Relaxed structures from a DFT study of SiO adsorbed on Si-terminated PtSi(011) (axes b < a < c)

They can include metastable forms and reference structures, such as a clean host or a free molecule. Learned potentials proposed many of the starting structures, and made any amorphous part.

A slab (OPt48Si49), relaxed in rev-vdW-DF2 with the first 48 atoms held:
98
Lattice="13.2958 0 0 -5.9615 11.8844 0 0 0 22.5" pbc="T T F"
Si 6.135 1.099 6
Si 12.101 1.52 6
Si 1.321 4.07 6
Si 7.286 4.491 6
Si -3.494 7.041 6
Si 2.472 7.462 6
Si 4.988 10.012 6
Si -2.342 10.433 6
Pt 3.877 0.831 6.859
Pt 8.06 2.352 6.859
Pt -0.938 3.802 6.859
Pt 3.245 5.323 6.859
Pt 7.544 6.773 6.859
Pt -1.569 8.294 6.859
Pt 2.729 9.744 6.859
Pt 6.912 11.265 6.859
Pt 10.164 0.376 7.21
Pt 1.167 1.826 7.21
Pt 5.35 3.347 7.21
Pt 9.648 4.797 7.21
Pt 0.535 6.318 7.21
Pt 4.834 7.768 7.21
Pt -4.279 9.289 7.21
Pt 0.019 10.739 7.21
Si 7.906 0.108 8.069
Si 10.422 2.658 8.069
Si 3.091 3.079 8.069
Si 5.607 5.629 8.069
Si -1.723 6.051 8.069
Si 0.793 8.601 8.069
Si 6.758 9.022 8.069
Si -4.021 11.572 8.069
Si 4.608 0.151 9.099
Si 7.124 2.701 9.099
Si -0.206 3.122 9.099
Si 2.31 5.672 9.099
Si 8.275 6.093 9.099
Si -2.505 8.643 9.099
Si 3.461 9.065 9.099
Si 5.977 11.615 9.099
Pt 0.567 0.984 9.958
Pt 4.866 2.433 9.958
Pt 9.049 3.955 9.958
Pt 0.051 5.405 9.958
Pt 4.234 6.926 9.958
Pt 8.533 8.376 9.958
Pt -0.58 9.897 9.958
Pt 3.719 11.347 9.958
Pt 6.951 0.475 10.266
Pt 11.171 1.97 10.268
Pt 2.139 3.445 10.264
Pt 6.363 4.931 10.272
Pt -2.674 6.417 10.261
Pt 1.543 7.907 10.255
Pt 5.789 9.386 10.273
Pt -3.27 10.88 10.275
Si 2.846 1.302 11.125
Si 8.939 1.64 11.122
Si -1.97 4.273 11.117
Si 4.129 4.602 11.107
Si 6.55 7.246 11.061
Si -0.687 7.585 11.122
Si 1.692 10.213 11.119
Si 7.798 10.546 11.128
Si -0.425 1.233 12.294
Si 5.519 1.645 12.298
Si 8.04 4.183 12.276
Si 0.718 4.626 12.287
Si 3.22 7.175 12.288
Si 9.193 7.599 12.293
Si -1.588 10.139 12.3
Si 4.396 10.578 12.262
Pt 10.542 0.992 13.042
Pt 1.547 2.449 13.043
Pt 10.018 5.4 13.034
Pt 0.397 11.346 13.048
Pt 5.713 3.934 13.11
Pt 7.251 6.366 13.125
Pt 0.911 6.929 13.051
Pt 5.205 8.404 13.056
Pt -3.916 9.881 13.09
Pt 3.565 0.419 13.205
Pt 7.832 1.91 13.207
Pt -1.238 3.404 13.197
Pt 3.045 4.876 13.204
Pt -1.796 7.845 13.201
Pt 2.429 9.354 13.201
Pt 6.702 10.832 13.197
Si 5.014 6.08 14.087
Si 1.288 0.179 14.169
Si 3.8 2.695 14.178
Si 9.776 3.149 14.16
Si -1.01 5.691 14.156
Si 0.151 9.087 14.169
Si 2.68 11.644 14.152
Si 7.497 8.642 14.266
O 4.89 6.661 15.643
Si 5.232 8.336 15.611

A slab (OPt48Si49), relaxed in rev-vdW-DF2 with the first 48 atoms held:
98
Lattice="13.2958 0 0 -5.9615 11.8844 0 0 0 22.5" pbc="T T F"
Si 6.135 1.099 6
Si 12.101 1.52 6
Si 1.321 4.07 6
Si 7.286 4.491 6
Si -3.494 7.041 6
Si 2.472 7.462 6
Si 4.988 10.012 6
Si -2.342 10.433 6
Pt 3.877 0.831 6.859
Pt 8.06 2.352 6.859
Pt -0.938 3.802 6.859
Pt 3.245 5.323 6.859
Pt 7.544 6.773 6.859
Pt -1.569 8.294 6.859
Pt 2.729 9.744 6.859
Pt 6.912 11.265 6.859
Pt 10.164 0.376 7.21
Pt 1.167 1.826 7.21
Pt 5.35 3.347 7.21
Pt 9.648 4.797 7.21
Pt 0.535 6.318 7.21
Pt 4.834 7.768 7.21
Pt -4.279 9.289 7.21
Pt 0.019 10.739 7.21
Si 7.906 0.108 8.069
Si 10.422 2.658 8.069
Si 3.091 3.079 8.069
Si 5.607 5.629 8.069
Si -1.723 6.051 8.069
Si 0.793 8.601 8.069
Si 6.758 9.022 8.069
Si -4.021 11.572 8.069
Si 4.608 0.151 9.099
Si 7.124 2.701 9.099
Si -0.206 3.122 9.099
Si 2.31 5.672 9.099
Si 8.275 6.093 9.099
Si -2.505 8.643 9.099
Si 3.461 9.065 9.099
Si 5.977 11.615 9.099
Pt 0.567 0.984 9.958
Pt 4.866 2.433 9.958
Pt 9.049 3.955 9.958
Pt 0.051 5.405 9.958
Pt 4.234 6.926 9.958
Pt 8.533 8.376 9.958
Pt -0.58 9.897 9.958
Pt 3.719 11.347 9.958
Pt 6.952 0.468 10.271
Pt 11.171 1.973 10.262
Pt 2.139 3.439 10.261
Pt 6.355 4.944 10.272
Pt -2.682 6.415 10.255
Pt 1.555 7.905 10.282
Pt 5.804 9.387 10.261
Pt -3.269 10.892 10.277
Si 8.938 1.646 11.126
Si -1.973 4.276 11.119
Si 4.116 4.62 11.119
Si 6.497 7.248 11.126
Si -0.681 7.567 11.083
Si 1.741 10.21 11.095
Si 7.791 10.562 11.123
Si 2.848 1.298 11.187
Si -1.63 10.165 12.245
Si -0.431 1.236 12.292
Si 5.511 1.693 12.265
Si 8.026 4.218 12.294
Si 0.693 4.638 12.294
Si 3.196 7.202 12.29
Si 9.165 7.598 12.282
Si 4.37 10.578 12.292
Pt 10.532 1.004 13.037
Pt 1.549 2.447 13.045
Pt 10.007 5.419 13.025
Pt 5.183 8.393 13.041
Pt -3.927 9.897 13.05
Pt 0.368 11.43 13.05
Pt 5.692 3.98 13.053
Pt 0.872 6.933 13.13
Pt -1.805 7.839 13.136
Pt 7.83 1.939 13.204
Pt -1.25 3.406 13.199
Pt 2.988 4.924 13.195
Pt 7.216 6.384 13.211
Pt 2.398 9.382 13.224
Pt 6.676 10.83 13.198
Pt 3.567 0.402 13.396
Si 3.789 2.788 14.145
Si 0.114 9.092 14.064
Si 1.258 0.189 14.223
Si 9.769 3.165 14.167
Si -1.036 5.683 14.169
Si 4.932 6.155 14.186
Si 7.463 8.68 14.161
Si 2.691 11.655 14.174
Si -0.745 11.393 15.296
O -0.487 9.715 15.496

A slab (OPt48Si49), relaxed in rev-vdW-DF2 with the first 48 atoms held:
98
Lattice="13.2958 0 0 -5.9615 11.8844 0 0 0 22.5" pbc="T T F"
Si 6.135 1.099 6
Si 12.101 1.52 6
Si 1.321 4.07 6
Si 7.286 4.491 6
Si -3.494 7.041 6
Si 2.472 7.462 6
Si 4.988 10.012 6
Si -2.342 10.433 6
Pt 3.877 0.831 6.859
Pt 8.06 2.352 6.859
Pt -0.938 3.802 6.859
Pt 3.245 5.323 6.859
Pt 7.544 6.773 6.859
Pt -1.569 8.294 6.859
Pt 2.729 9.744 6.859
Pt 6.912 11.265 6.859
Pt 10.164 0.376 7.21
Pt 1.167 1.826 7.21
Pt 5.35 3.347 7.21
Pt 9.648 4.797 7.21
Pt 0.535 6.318 7.21
Pt 4.834 7.768 7.21
Pt -4.279 9.289 7.21
Pt 0.019 10.739 7.21
Si 7.906 0.108 8.069
Si 10.422 2.658 8.069
Si 3.091 3.079 8.069
Si 5.607 5.629 8.069
Si -1.723 6.051 8.069
Si 0.793 8.601 8.069
Si 6.758 9.022 8.069
Si -4.021 11.572 8.069
Si 4.608 0.151 9.099
Si 7.124 2.701 9.099
Si -0.206 3.122 9.099
Si 2.31 5.672 9.099
Si 8.275 6.093 9.099
Si -2.505 8.643 9.099
Si 3.461 9.065 9.099
Si 5.977 11.615 9.099
Pt 0.567 0.984 9.958
Pt 4.866 2.433 9.958
Pt 9.049 3.955 9.958
Pt 0.051 5.405 9.958
Pt 4.234 6.926 9.958
Pt 8.533 8.376 9.958
Pt -0.58 9.897 9.958
Pt 3.719 11.347 9.958
Pt 6.957 0.474 10.267
Pt 11.178 1.972 10.274
Pt 2.139 3.439 10.257
Pt 6.363 4.936 10.262
Pt -2.684 6.432 10.257
Pt 1.544 7.904 10.275
Pt 5.806 9.385 10.265
Pt -3.267 10.881 10.267
Si 2.849 1.299 11.118
Si 8.941 1.641 11.142
Si -1.957 4.283 11.068
Si 4.127 4.609 11.121
Si 6.507 7.239 11.119
Si -0.691 7.595 11.123
Si 1.694 10.212 11.126
Si 7.798 10.549 11.118
Si -0.451 1.187 12.269
Si 5.537 1.649 12.295
Si 8.044 4.188 12.299
Si 0.701 4.589 12.286
Si 3.203 7.158 12.29
Si 9.198 7.588 12.275
Si -1.574 10.147 12.288
Si 4.36 10.538 12.294
Pt 10.497 0.945 13.047
Pt 1.538 2.41 13.024
Pt 10.032 5.393 12.973
Pt 5.198 8.358 13.039
Pt -3.906 9.887 13.048
Pt 0.401 11.358 13.045
Pt 5.716 3.955 13.051
Pt 0.858 6.882 13.09
Pt 3.572 0.423 13.2
Pt 7.843 1.923 13.242
Pt -1.264 3.331 13.16
Pt 3.008 4.868 13.201
Pt 7.246 6.369 13.197
Pt -1.793 7.874 13.219
Pt 2.398 9.31 13.205
Pt 6.675 10.794 13.192
Si -1.083 5.703 14.094
Si 1.283 0.155 14.154
Si 3.798 2.713 14.159
Si 4.954 6.113 14.15
Si 7.479 8.656 14.165
Si 0.132 9.105 14.187
Si 2.662 11.618 14.156
Si 9.755 3.202 14.274
Si -1.448 3.498 15.734
O -1.044 5.157 15.668

A slab (OPt48Si49), relaxed in rev-vdW-DF2 with the first 48 atoms held:
98
Lattice="13.2958 0 0 -5.9615 11.8844 0 0 0 22.5" pbc="T T F"
Si 6.135 1.099 6
Si 12.101 1.52 6
Si 1.321 4.07 6
Si 7.286 4.491 6
Si -3.494 7.041 6
Si 2.472 7.462 6
Si 4.988 10.012 6
Si -2.342 10.433 6
Pt 3.877 0.831 6.859
Pt 8.06 2.352 6.859
Pt -0.938 3.802 6.859
Pt 3.245 5.323 6.859
Pt 7.544 6.773 6.859
Pt -1.569 8.294 6.859
Pt 2.729 9.744 6.859
Pt 6.912 11.265 6.859
Pt 10.164 0.376 7.21
Pt 1.167 1.826 7.21
Pt 5.35 3.347 7.21
Pt 9.648 4.797 7.21
Pt 0.535 6.318 7.21
Pt 4.834 7.768 7.21
Pt -4.279 9.289 7.21
Pt 0.019 10.739 7.21
Si 7.906 0.108 8.069
Si 10.422 2.658 8.069
Si 3.091 3.079 8.069
Si 5.607 5.629 8.069
Si -1.723 6.051 8.069
Si 0.793 8.601 8.069
Si 6.758 9.022 8.069
Si -4.021 11.572 8.069
Si 4.608 0.151 9.099
Si 7.124 2.701 9.099
Si -0.206 3.122 9.099
Si 2.31 5.672 9.099
Si 8.275 6.093 9.099
Si -2.505 8.643 9.099
Si 3.461 9.065 9.099
Si 5.977 11.615 9.099
Pt 0.567 0.984 9.958
Pt 4.866 2.433 9.958
Pt 9.049 3.955 9.958
Pt 0.051 5.405 9.958
Pt 4.234 6.926 9.958
Pt 8.533 8.376 9.958
Pt -0.58 9.897 9.958
Pt 3.719 11.347 9.958
Pt 6.955 0.48 10.275
Pt 11.198 1.968 10.281
Pt 2.125 3.442 10.259
Pt 6.348 4.939 10.297
Pt -2.675 6.411 10.251
Pt 1.546 7.913 10.26
Pt 5.801 9.385 10.263
Pt -3.273 10.888 10.27
Si 2.831 1.306 11.12
Si 8.966 1.635 11.081
Si -1.945 4.273 11.121
Si 4.109 4.618 11.099
Si 6.503 7.245 11.14
Si -0.689 7.584 11.117
Si 1.695 10.214 11.12
Si 7.785 10.557 11.126
Si 8.014 4.214 12.24
Si -0.471 1.246 12.297
Si 5.482 1.664 12.282
Si 0.731 4.628 12.294
Si 3.24 7.159 12.298
Si 9.185 7.599 12.284
Si -1.624 10.124 12.284
Si 4.366 10.581 12.293
Pt 1.513 2.441 13.045
Pt 10.019 5.389 13.004
Pt 0.913 6.934 13.035
Pt 5.204 8.388 13.041
Pt -3.939 9.911 13.05
Pt 0.336 11.299 13.015
Pt 10.499 1.01 13.112
Pt 3.545 0.432 13.201
Pt 7.763 1.801 13.161
Pt 3.07 4.841 13.201
Pt 7.253 6.385 13.224
Pt -1.818 7.826 13.189
Pt 2.416 9.341 13.199
Pt 6.661 10.847 13.2
Pt -1.232 3.437 13.251
Pt 5.834 3.939 13.331
Si 9.755 3.175 14.067
Si 1.267 0.186 14.195
Si 3.759 2.683 14.195
Si -0.985 5.712 14.159
Si 4.957 6.139 14.208
Si 7.459 8.682 14.157
Si 0.125 9.082 14.154
Si 2.665 11.598 14.173
Si 7.268 2.977 15.33
O 8.905 3.438 15.488

A slab (OPt48Si49), relaxed in rev-vdW-DF2 with the first 48 atoms held:
98
Lattice="13.2958 0 0 -5.9615 11.8844 0 0 0 22.5" pbc="T T F"
Si 6.135 1.099 6
Si 12.101 1.52 6
Si 1.321 4.07 6
Si 7.286 4.491 6
Si -3.494 7.041 6
Si 2.472 7.462 6
Si 4.988 10.012 6
Si -2.342 10.433 6
Pt 3.877 0.831 6.859
Pt 8.06 2.352 6.859
Pt -0.938 3.802 6.859
Pt 3.245 5.323 6.859
Pt 7.544 6.773 6.859
Pt -1.569 8.294 6.859
Pt 2.729 9.744 6.859
Pt 6.912 11.265 6.859
Pt 10.164 0.376 7.21
Pt 1.167 1.826 7.21
Pt 5.35 3.347 7.21
Pt 9.648 4.797 7.21
Pt 0.535 6.318 7.21
Pt 4.834 7.768 7.21
Pt -4.279 9.289 7.21
Pt 0.019 10.739 7.21
Si 7.906 0.108 8.069
Si 10.422 2.658 8.069
Si 3.091 3.079 8.069
Si 5.607 5.629 8.069
Si -1.723 6.051 8.069
Si 0.793 8.601 8.069
Si 6.758 9.022 8.069
Si -4.021 11.572 8.069
Si 4.608 0.151 9.099
Si 7.124 2.701 9.099
Si -0.206 3.122 9.099
Si 2.31 5.672 9.099
Si 8.275 6.093 9.099
Si -2.505 8.643 9.099
Si 3.461 9.065 9.099
Si 5.977 11.615 9.099
Pt 0.567 0.984 9.958
Pt 4.866 2.433 9.958
Pt 9.049 3.955 9.958
Pt 0.051 5.405 9.958
Pt 4.234 6.926 9.958
Pt 8.533 8.376 9.958
Pt -0.58 9.897 9.958
Pt 3.719 11.347 9.958
Pt 6.357 4.927 10.245
Pt -3.27 10.887 10.237
Pt 6.963 0.47 10.275
Pt 11.179 1.96 10.256
Pt 2.141 3.447 10.265
Pt -2.672 6.401 10.301
Pt 1.537 7.912 10.258
Pt 5.798 9.402 10.295
Si 2.855 1.299 11.114
Si 8.961 1.624 11.132
Si -1.941 4.257 11.118
Si 4.132 4.611 11.121
Si 6.495 7.242 11.058
Si 1.716 10.204 11.127
Si 7.791 10.578 11.122
Si -0.692 7.585 11.205
Si 9.274 7.557 12.203
Si -0.416 1.227 12.304
Si 5.566 1.615 12.288
Si 8.089 4.162 12.283
Si 0.732 4.621 12.277
Si 3.276 7.166 12.298
Si -1.523 10.098 12.304
Si 4.449 10.531 12.308
Pt 10.581 0.96 13.044
Pt 1.561 2.435 13.04
Pt 5.743 3.918 13.013
Pt 0.934 6.933 13.039
Pt -3.856 9.889 12.952
Pt 7.236 6.333 13.083
Pt 0.444 11.321 13.062
Pt 3.608 0.409 13.178
Pt 7.868 1.877 13.223
Pt -1.242 3.432 13.217
Pt 3.04 4.864 13.206
Pt 9.985 5.431 13.225
Pt 5.263 8.338 13.152
Pt 2.495 9.338 13.212
Pt 6.758 10.805 13.269
Pt -1.782 7.839 13.439
Si 7.609 8.604 14.038
Si 1.345 0.177 14.133
Si 4.993 6.072 14.136
Si 3.839 2.702 14.163
Si 9.79 3.112 14.177
Si 0.205 9.093 14.176
Si 2.722 11.621 14.195
Si -0.81 5.639 14.306
Si -3.47 7.061 15.301
O 8.419 8.025 15.39
